Relaxed structures: Fm-3m RbCl(100) on Amm2 BaTiO3(100)

4 cells of RbCl(100) on 5 of BaTiO3(100), with [01-1] along [031]; the film is strained by −3.0% and −3.3% in the plane and +0.7% along its normal. The learned potential PET-MAD placed the film on the substrate, for up to three pairs of terminations. DFT then relaxed up to 6 Å on each side of the interface, with the rest of the substrate held and the rest of the film rigid, and the same atoms of each slab alone.

The interface (25 Ba, 24 Cl, 75 O, 24 Rb and 25 Ti atoms), relaxed in r2SCAN+rVV10:
173
Lattice="-8.0162 4.0134 0 -4.0345 -8.0268 0 0 0 50.4" pbc="T T F"
O -5.98 -5.962 6.588
Ba -8.033 -4.016 6.635
Ba -4.02 -4.016 6.635
O -9.983 -1.949 6.588
O -5.97 -1.949 6.588
O -1.956 -1.949 6.588
Ba -8.022 -0.002 6.635
Ba -4.009 -0.002 6.635
O -5.959 2.065 6.588
Ba -8.012 4.011 6.635
Ti -6.064 -6.054 8.48
O -7.977 -5.98 8.494
O -3.964 -5.98 8.494
O -10.003 -3.945 8.494
O -5.99 -3.945 8.494
Ti -10.067 -2.04 8.48
O -7.966 -1.967 8.494
Ti -6.053 -2.04 8.48
O -3.953 -1.967 8.494
Ti -2.04 -2.04 8.48
O -9.992 0.068 8.494
O -5.979 0.068 8.494
O -1.966 0.068 8.494
O -7.956 2.046 8.494
Ti -6.043 1.973 8.48
O -5.981 -5.965 10.522
Ba -12.045 -4.01 10.531
Ba -8.031 -4.01 10.531
Ba -4.018 -4.01 10.531
O -9.984 -1.951 10.522
O -5.971 -1.951 10.522
O -1.958 -1.951 10.522
Ba -8.021 0.003 10.531
Ba -4.007 0.003 10.531
O -5.96 2.062 10.522
Ti -6.077 -6.061 12.492
O -7.961 -5.971 12.492
O -3.948 -5.971 12.492
O -9.995 -3.932 12.492
O -5.982 -3.932 12.492
Ti -10.08 -2.048 12.492
O -7.951 -1.958 12.492
Ti -6.067 -2.048 12.492
O -3.937 -1.958 12.492
Ti -2.054 -2.048 12.492
O -9.985 0.081 12.492
O -5.971 0.081 12.492
O -1.958 0.081 12.492
Ti -6.056 1.965 12.492
O -7.94 2.055 12.492
O -5.981 -5.965 14.478
Ba -12.045 -4.008 14.478
Ba -8.032 -4.008 14.478
Ba -4.019 -4.008 14.478
O -9.984 -1.952 14.478
O -5.97 -1.952 14.478
O -1.957 -1.952 14.478
Ba -8.022 0.005 14.478
Ba -4.008 0.005 14.478
O -5.96 2.062 14.478
Ti -6.077 -6.061 16.464
O -7.961 -5.971 16.464
O -3.948 -5.971 16.464
O -9.995 -3.932 16.464
O -5.982 -3.932 16.464
Ti -10.08 -2.048 16.464
O -7.951 -1.958 16.464
Ti -6.067 -2.048 16.464
O -3.937 -1.958 16.464
Ti -2.054 -2.048 16.464
O -9.985 0.081 16.464
O -5.971 0.081 16.464
O -1.958 0.081 16.464
Ti -6.056 1.965 16.464
O -7.94 2.055 16.464
O -5.981 -5.965 18.45
Ba -12.045 -4.008 18.45
Ba -8.032 -4.008 18.45
Ba -4.019 -4.008 18.45
O -9.984 -1.952 18.45
O -5.97 -1.952 18.45
O -1.957 -1.952 18.45
Ba -8.022 0.005 18.45
Ba -4.008 0.005 18.45
O -5.96 2.062 18.45
Ti -6.08 -6.066 20.442
O -7.936 -5.959 20.441
O -9.992 -3.926 20.436
O -5.964 -3.919 20.435
Ti -6.08 -2.065 20.393
Ti -2.077 -2.062 20.41
O -7.939 -1.959 20.419
O -3.923 -1.945 20.427
O -9.978 0.102 20.449
O -5.97 0.096 20.409
O -1.947 0.106 20.437
Ti -6.093 1.945 20.395
O -7.935 2.064 20.427
O -3.928 -5.962 20.453
Ti -10.081 -2.075 20.457
O -5.976 -1.912 22.363
O -1.959 -1.907 22.418
O -5.969 2.035 22.389
Ba -4.047 -7.961 22.504
O -5.973 -5.956 22.484
Ba -8 -4.024 22.465
O -9.939 -1.98 22.455
Ba -8.079 -0.006 22.518
Ba -3.995 0.05 22.466
Ba -3.967 -4.073 22.552
Ti -6.026 -2.028 24.193
Ti -6.135 1.939 24.223
O -9.935 -4.029 24.336
O -5.928 -3.841 24.341
Ti -2.11 -1.987 24.276
O -3.954 -1.888 24.326
Ti -9.984 -2.233 24.438
O -7.871 -1.934 24.416
O -5.958 0.125 24.395
O -7.921 2.145 24.381
Ti -6.159 -6.027 24.451
O -3.73 -5.979 24.52
O -7.945 -5.944 24.469
O -1.945 -3.742 24.494
O -1.917 0.18 24.503
Cl -5.85 -5.39 26.967
Rb -0.472 -0.192 27.034
Cl -9.671 -2.781 27.08
Rb -2.921 -3.99 27.221
Rb -6.646 -2.076 27.401
Rb -4.788 1.884 27.381
Cl -3.585 -0.998 27.515
Cl -7.762 0.832 27.565
Rb -5.733 -5.171 30.57
Cl -2.776 -4.105 30.6
Rb -9.724 -3.048 30.561
Cl -6.681 -2.147 30.616
Cl -0.63 -0.086 30.56
Cl -4.727 1.961 30.624
Rb -3.658 -1.059 30.667
Rb -7.751 0.889 30.685
Cl -5.719 -5.109 33.909
Rb -2.706 -4.106 33.909
Cl -9.727 -3.103 33.909
Rb -6.714 -2.099 33.909
Cl -3.701 -1.096 33.909
Rb -0.689 -0.093 33.909
Cl -7.709 0.911 33.909
Rb -4.697 1.914 33.909
Rb -5.719 -5.109 37.207
Cl -2.706 -4.106 37.207
Rb -9.727 -3.103 37.207
Cl -6.714 -2.099 37.207
Rb -3.701 -1.096 37.207
Cl -0.689 -0.093 37.207
Rb -7.709 0.911 37.207
Cl -4.697 1.914 37.207
Cl -5.712 -5.1 40.52
Rb -2.698 -4.098 40.509
Cl -9.72 -3.094 40.52
Rb -6.706 -2.091 40.509
Cl -3.695 -1.087 40.52
Rb -0.681 -0.084 40.509
Cl -7.703 0.92 40.52
Rb -4.689 1.923 40.509
Rb -5.72 -5.104 43.789
Cl -2.708 -4.099 43.789
Rb -9.728 -3.097 43.789
Cl -6.716 -2.093 43.789
Rb -3.703 -1.09 43.789
Cl -0.691 -0.086 43.789
Rb -7.711 0.917 43.789
Cl -4.699 1.921 43.789

The strained slab of Fm-3m RbCl(100) alone (24 Cl and 24 Rb atoms), relaxed in r2SCAN+rVV10:
48
Lattice="-8.0162 4.0134 0 -4.0345 -8.0268 0 0 0 30.24" pbc="T T F"
Cl -5.726 -5.091 6.896
Rb -2.714 -4.089 6.905
Cl -9.736 -3.086 6.893
Rb -6.724 -2.084 6.884
Cl -3.711 -1.081 6.889
Rb -0.701 -0.075 6.89
Cl -7.716 0.93 6.891
Rb -4.706 1.931 6.89
Rb -5.724 -5.111 10.175
Cl -2.711 -4.1 10.17
Rb -9.725 -3.097 10.171
Cl -6.715 -2.097 10.162
Rb -3.701 -1.09 10.174
Cl -0.688 -0.091 10.163
Rb -7.713 0.908 10.17
Cl -4.702 1.919 10.163
Cl -5.721 -5.118 13.476
Rb -2.708 -4.115 13.476
Cl -9.729 -3.112 13.476
Rb -6.716 -2.108 13.476
Cl -3.703 -1.105 13.476
Rb -0.691 -0.102 13.476
Cl -7.711 0.902 13.476
Rb -4.699 1.905 13.476
Rb -5.721 -5.118 16.774
Cl -2.708 -4.115 16.774
Rb -9.729 -3.112 16.774
Cl -6.716 -2.108 16.774
Rb -3.703 -1.105 16.774
Cl -0.691 -0.102 16.774
Rb -7.711 0.902 16.774
Cl -4.699 1.905 16.774
Cl -5.714 -5.109 20.087
Rb -2.7 -4.106 20.076
Cl -9.722 -3.103 20.087
Rb -6.708 -2.1 20.076
Cl -3.697 -1.096 20.087
Rb -0.683 -0.093 20.076
Cl -7.705 0.911 20.087
Rb -4.691 1.914 20.076
Rb -5.722 -5.112 23.356
Cl -2.71 -4.108 23.356
Rb -9.73 -3.106 23.356
Cl -6.718 -2.101 23.356
Rb -3.705 -1.099 23.356
Cl -0.693 -0.095 23.356
Rb -7.713 0.908 23.356
Cl -4.701 1.912 23.356

The interface (25 Ba, 24 Cl, 75 O, 24 Rb and 25 Ti atoms), relaxed in r2SCAN+rVV10:
173
Lattice="-8.0162 4.0134 0 -4.0345 -8.0268 0 0 0 51.2" pbc="T T F"
O -7.891 -5.929 6.802
O -3.878 -5.929 6.802
O -9.95 -3.867 6.803
O -5.936 -3.867 6.803
O -7.881 -1.916 6.802
O -3.867 -1.916 6.802
O -9.939 0.146 6.803
O -5.926 0.146 6.803
O -1.912 0.146 6.803
O -7.87 2.098 6.802
Ti -6.092 -6.077 6.923
Ti -10.095 -2.063 6.923
Ti -6.081 -2.063 6.923
Ti -2.068 -2.063 6.923
Ti -6.071 1.95 6.923
Ba -12.043 -4.007 8.72
Ba -8.029 -4.007 8.72
Ba -4.016 -4.007 8.72
Ba -8.018 0.006 8.72
Ba -4.005 0.006 8.72
O -5.973 -5.959 8.802
O -9.976 -1.945 8.802
O -5.963 -1.945 8.802
O -1.949 -1.945 8.802
O -5.952 2.068 8.802
Ti -6.096 -6.079 10.804
O -7.94 -5.962 10.788
O -3.927 -5.962 10.788
O -9.984 -3.913 10.789
O -5.971 -3.913 10.789
Ti -10.099 -2.066 10.804
Ti -6.086 -2.066 10.804
Ti -2.073 -2.066 10.804
O -7.93 -1.949 10.788
O -3.916 -1.949 10.788
O -9.974 0.1 10.789
O -5.96 0.1 10.789
O -1.947 0.1 10.789
Ti -6.075 1.947 10.804
O -7.919 2.064 10.788
O -5.981 -5.965 12.769
Ba -12.045 -4.008 12.769
Ba -8.032 -4.008 12.769
Ba -4.019 -4.008 12.769
O -9.984 -1.952 12.769
O -5.97 -1.952 12.769
O -1.957 -1.952 12.769
Ba -8.022 0.005 12.769
Ba -4.008 0.005 12.769
O -5.96 2.062 12.769
Ti -6.077 -6.061 14.755
O -7.961 -5.971 14.755
O -3.948 -5.971 14.755
O -9.995 -3.932 14.755
O -5.982 -3.932 14.755
Ti -10.08 -2.048 14.755
O -7.951 -1.958 14.755
Ti -6.067 -2.048 14.755
O -3.937 -1.958 14.755
Ti -2.054 -2.048 14.755
O -9.985 0.081 14.755
O -5.971 0.081 14.755
O -1.958 0.081 14.755
Ti -6.056 1.965 14.755
O -7.94 2.055 14.755
O -5.981 -5.965 16.741
Ba -12.045 -4.008 16.741
Ba -8.032 -4.008 16.741
Ba -4.019 -4.008 16.741
O -9.984 -1.952 16.741
O -5.97 -1.952 16.741
O -1.957 -1.952 16.741
Ba -8.022 0.005 16.741
Ba -4.008 0.005 16.741
O -5.96 2.062 16.741
Ti -6.077 -6.061 18.727
O -7.961 -5.971 18.727
O -3.948 -5.971 18.727
O -9.995 -3.932 18.727
O -5.982 -3.932 18.727
Ti -10.08 -2.048 18.727
O -7.951 -1.958 18.727
Ti -6.067 -2.048 18.727
O -3.937 -1.958 18.727
Ti -2.054 -2.048 18.727
O -9.985 0.081 18.727
O -5.971 0.081 18.727
O -1.958 0.081 18.727
Ti -6.056 1.965 18.727
O -7.94 2.055 18.727
Ba -4.03 -8.017 20.685
O -5.989 -5.97 20.716
Ba -8.028 -4.003 20.684
Ba -4.015 -4.014 20.684
O -9.984 -1.955 20.7
O -5.973 -1.958 20.704
O -1.959 -1.95 20.69
Ba -8.015 0.01 20.685
Ba -4.014 0.007 20.685
O -5.961 2.062 20.709
Ti -6.085 -6.055 22.744
O -7.984 -5.978 22.734
O -3.961 -5.988 22.748
O -5.985 -3.966 22.734
O -9.999 -3.946 22.711
Ti -6.035 -2.052 22.742
Ti -10.044 -2.038 22.739
O -7.951 -1.964 22.714
O -3.969 -1.97 22.696
Ti -2.059 -2.035 22.731
O -9.993 0.061 22.704
O -5.98 0.082 22.749
O -1.975 0.067 22.714
Ti -6.041 2.014 22.746
O -7.958 2.057 22.72
Ba -7.995 0.045 24.546
Ba -3.987 -4.083 24.581
Ba -8.002 -3.977 24.614
O -5.943 -1.981 24.642
O -1.995 -1.961 24.596
O -9.928 -1.941 24.625
Ba -4.068 -0.011 24.593
Ba -0.04 0.011 24.574
O -6.013 -6.009 24.679
O -5.988 2.126 24.656
Rb -6.477 -6.687 27.685
Cl -3.544 -5.712 27.814
Rb -10.458 -4.802 27.771
Cl -5.503 0.255 27.826
Cl -7.505 -3.721 27.93
Rb -4.509 -2.655 27.895
Cl -1.42 -1.699 27.956
Rb -8.583 -0.769 28.014
Cl -6.54 -6.744 31.1
Rb -3.539 -5.758 31.121
Cl -10.52 -4.737 31.111
Cl -4.506 -2.732 31.149
Rb -5.504 0.282 31.13
Rb -7.516 -3.749 31.185
Rb -1.488 -1.71 31.171
Cl -8.529 -0.735 31.2
Rb -6.532 -6.751 34.443
Cl -3.519 -5.747 34.443
Rb -10.54 -4.744 34.443
Cl -7.528 -3.74 34.443
Rb -4.515 -2.737 34.443
Cl -1.502 -1.734 34.443
Rb -8.523 -0.73 34.443
Cl -5.51 0.273 34.443
Cl -6.532 -6.751 37.742
Rb -3.519 -5.747 37.742
Cl -10.54 -4.744 37.742
Rb -7.528 -3.74 37.742
Cl -4.515 -2.737 37.742
Rb -1.502 -1.734 37.742
Cl -8.523 -0.73 37.742
Rb -5.51 0.273 37.742
Rb -6.524 -6.742 41.043
Rb -10.532 -4.735 41.043
Rb -4.507 -2.729 41.043
Rb -8.515 -0.722 41.043
Cl -3.513 -5.738 41.054
Cl -7.521 -3.731 41.054
Cl -1.496 -1.725 41.054
Cl -5.504 0.282 41.054
Cl -6.534 -6.744 44.324
Rb -3.521 -5.741 44.323
Cl -10.543 -4.737 44.324
Rb -7.529 -3.735 44.323
Cl -4.517 -2.73 44.324
Rb -1.504 -1.728 44.323
Cl -8.525 -0.724 44.324
Rb -5.512 0.279 44.323
